Relaxed surfaces of CaLaCu4 (Imm2)

Miller indices refer to the conventional cell with roughly a = 4.3 Å, b = 7.3 Å, c = 7.5 Å. A slab's termination, or an adsorbate's site, needn't be the most stable one. Unless it was free, the lattice is the bulk crystal's, which may come from another functional.

A (011) slab (2 Ca, 8 Cu and 2 La atoms), relaxed in r2SCAN with the first 6 atoms held:
12
Lattice="4.3659 0 0 2.183 5.1217 0 0 0 23.7817" pbc="T T F"
Ca 2.183 2.272 6.51
Cu 4.366 4.303 6.957
Cu 4.366 0.154 7.43
Cu 4.366 2.407 8.6
Cu 2.183 3.31 9.47
La 2.183 0.247 9.592
Ca 4.366 2.424 11.659
Cu 2.183 4.462 11.816
Cu 2.183 0.299 12.68
Cu 2.183 2.536 13.8
Cu 4.366 3.501 14.302
La 4.366 0.401 14.699

A (011) slab (2 Ca, 8 Cu and 2 La atoms), relaxed in r2SCAN with the first 6 atoms held:
12
Lattice="4.3659 0 0 2.183 5.1217 0 0 0 23.7817" pbc="T T F"
La 4.366 0.308 6.599
Cu 4.366 3.413 6.939
Cu 2.183 2.449 7.471
Cu 2.183 0.205 8.625
Cu 2.183 4.434 9.505
Ca 4.366 2.401 9.592
La 2.183 0.225 11.634
Cu 2.183 3.281 11.882
Cu 4.366 2.296 12.731
Cu 4.366 0.053 13.833
Cu 4.366 4.208 14.273
Ca 2.183 2.166 14.795

A (011) slab with H2O added as an adsorbate (6 Ca, 24 Cu, 2 H, 6 La and 1 O atoms), relaxed in r2SCAN with the first 18 atoms held:
39
Lattice="6.5489 5.1217 0 -6.5489 5.1217 0 0 0 23.7817" pbc="T T F"
Ca -2.183 2.272 6.51
Ca 2.183 2.272 6.51
Ca 0 7.394 6.51
Cu -4.366 4.303 6.957
Cu 0 4.303 6.957
Cu 4.366 4.303 6.957
Cu 0 0.154 7.43
Cu -2.183 5.276 7.43
Cu 2.183 5.276 7.43
Cu 0 2.407 8.6
Cu -2.183 7.529 8.6
Cu 2.183 7.529 8.6
Cu -2.183 3.31 9.47
Cu 2.183 3.31 9.47
Cu 0 8.431 9.47
La -4.366 5.369 9.592
La 0 5.369 9.592
La 4.366 5.369 9.592
Ca 2.183 7.518 11.619
Ca -0.026 2.42 11.667
Ca -2.157 7.541 11.667
Cu -2.204 4.453 11.841
Cu 2.183 4.456 11.804
Cu 0.021 9.575 11.841
Cu -0.011 5.395 12.699
Cu 4.377 5.395 12.699
Cu -4.366 5.475 12.662
Cu 2.183 2.63 13.696
Cu -2.162 2.517 13.799
Cu -0.021 7.639 13.799
Cu -4.366 3.487 14.163
Cu 0.001 3.501 14.358
Cu 4.365 3.501 14.358
La 0.067 0.378 14.749
La -2.25 5.499 14.749
La 2.183 5.548 14.682
H 2.183 2.052 15.955
O -4.366 6.326 16.497
H -4.366 6.612 17.419

A (011) slab with H2O added as an adsorbate (6 Ca, 24 Cu, 2 H, 6 La and 1 O atoms), relaxed in r2SCAN with the first 18 atoms held:
39
Lattice="6.5489 5.1217 0 -6.5489 5.1217 0 0 0 23.7817" pbc="T T F"
La 0 0.308 6.599
La -2.183 5.43 6.599
La 2.183 5.43 6.599
Cu 0 3.413 6.939
Cu -2.183 8.534 6.939
Cu 2.183 8.534 6.939
Cu -2.183 2.449 7.471
Cu 2.183 2.449 7.471
Cu 0 7.57 7.471
Cu -4.366 5.327 8.625
Cu 0 5.327 8.625
Cu 4.366 5.327 8.625
Cu -2.183 4.434 9.505
Cu 2.183 4.434 9.505
Cu 0 9.555 9.505
Ca 0 2.401 9.592
Ca -2.183 7.522 9.592
Ca 2.183 7.522 9.592
La 0.01 5.349 11.643
La -4.38 5.351 11.642
La 4.366 5.372 11.632
Cu -2.186 3.292 11.888
Cu 2.193 3.286 11.891
Cu -0.009 8.405 11.885
Cu -0.003 2.307 12.736
Cu -2.187 7.395 12.7
Cu 2.181 7.419 12.735
Cu -0.019 0.048 13.826
Cu -2.187 5.165 13.818
Cu 2.189 5.169 13.831
Cu -4.381 4.215 14.27
Cu 0.009 4.226 14.282
Cu 4.359 4.156 14.251
Ca 2.186 2.158 14.799
Ca -0.025 7.295 14.794
Ca -2.181 2.204 14.871
H 4.363 5.243 16.438
O 4.197 6.093 16.918
H 3.305 5.98 17.273

A (011) slab with NH3 added as an adsorbate (6 Ca, 24 Cu, 3 H, 6 La and 1 N atoms), relaxed in r2SCAN with the first 18 atoms held:
40
Lattice="6.5489 5.1217 0 -6.5489 5.1217 0 0 0 23.7817" pbc="T T F"
La 0 0.308 6.599
La -2.183 5.43 6.599
La 2.183 5.43 6.599
Cu 0 3.413 6.939
Cu -2.183 8.534 6.939
Cu 2.183 8.534 6.939
Cu -2.183 2.449 7.471
Cu 2.183 2.449 7.471
Cu 0 7.57 7.471
Cu -4.366 5.327 8.625
Cu 0 5.327 8.625
Cu 4.366 5.327 8.625
Cu -2.183 4.434 9.505
Cu 2.183 4.434 9.505
Cu 0 9.555 9.505
Ca 0 2.401 9.592
Ca -2.183 7.522 9.592
Ca 2.183 7.522 9.592
La -4.366 5.366 11.645
La -0.004 5.353 11.64
La 4.371 5.353 11.641
Cu -2.185 3.286 11.879
Cu 2.183 3.292 11.892
Cu 0.003 8.408 11.878
Cu 0.001 2.308 12.733
Cu -2.183 7.429 12.733
Cu 2.184 7.419 12.711
Cu 0.006 0.058 13.838
Cu -2.188 5.179 13.837
Cu 2.184 5.174 13.823
Cu -4.365 4.198 14.272
Cu -0.008 4.223 14.281
Cu 4.375 4.223 14.281
Ca -2.194 2.173 14.784
Ca 0.013 7.295 14.783
Ca 2.184 2.19 14.869
H -5.128 5.824 17.237
N -4.355 6.487 17.222
H -3.511 5.924 17.296
H 2.129 1.943 18.053

A (011) slab with NH3 added as an adsorbate (6 Ca, 24 Cu, 3 H, 6 La and 1 N atoms), relaxed in r2SCAN with the first 18 atoms held:
40
Lattice="6.5489 5.1217 0 -6.5489 5.1217 0 0 0 23.7817" pbc="T T F"
Ca -2.183 2.272 6.51
Ca 2.183 2.272 6.51
Ca 0 7.394 6.51
Cu -4.366 4.303 6.957
Cu 0 4.303 6.957
Cu 4.366 4.303 6.957
Cu 0 0.154 7.43
Cu -2.183 5.276 7.43
Cu 2.183 5.276 7.43
Cu 0 2.407 8.6
Cu -2.183 7.529 8.6
Cu 2.183 7.529 8.6
Cu -2.183 3.31 9.47
Cu 2.183 3.31 9.47
Cu 0 8.431 9.47
La -4.366 5.369 9.592
La 0 5.369 9.592
La 4.366 5.369 9.592
Ca 0.005 2.422 11.659
Ca -2.184 7.535 11.671
Ca 2.174 7.542 11.655
Cu -2.187 4.453 11.81
Cu 2.182 4.456 11.82
Cu 0 9.58 11.82
Cu -4.361 5.416 12.685
Cu -0.007 5.407 12.684
Cu 4.363 5.424 12.669
Cu 2.185 2.533 13.809
Cu -2.184 2.55 13.775
Cu -0.011 7.653 13.803
Cu -4.374 3.502 14.308
Cu 0.005 3.495 14.327
Cu 4.36 3.517 14.31
La -0.006 0.398 14.678
La 2.175 5.531 14.677
La -2.186 5.512 14.785
H -3.119 7.262 17.055
N -2.48 6.507 17.306
H -1.619 6.957 17.604
H -2.868 6.009 18.1
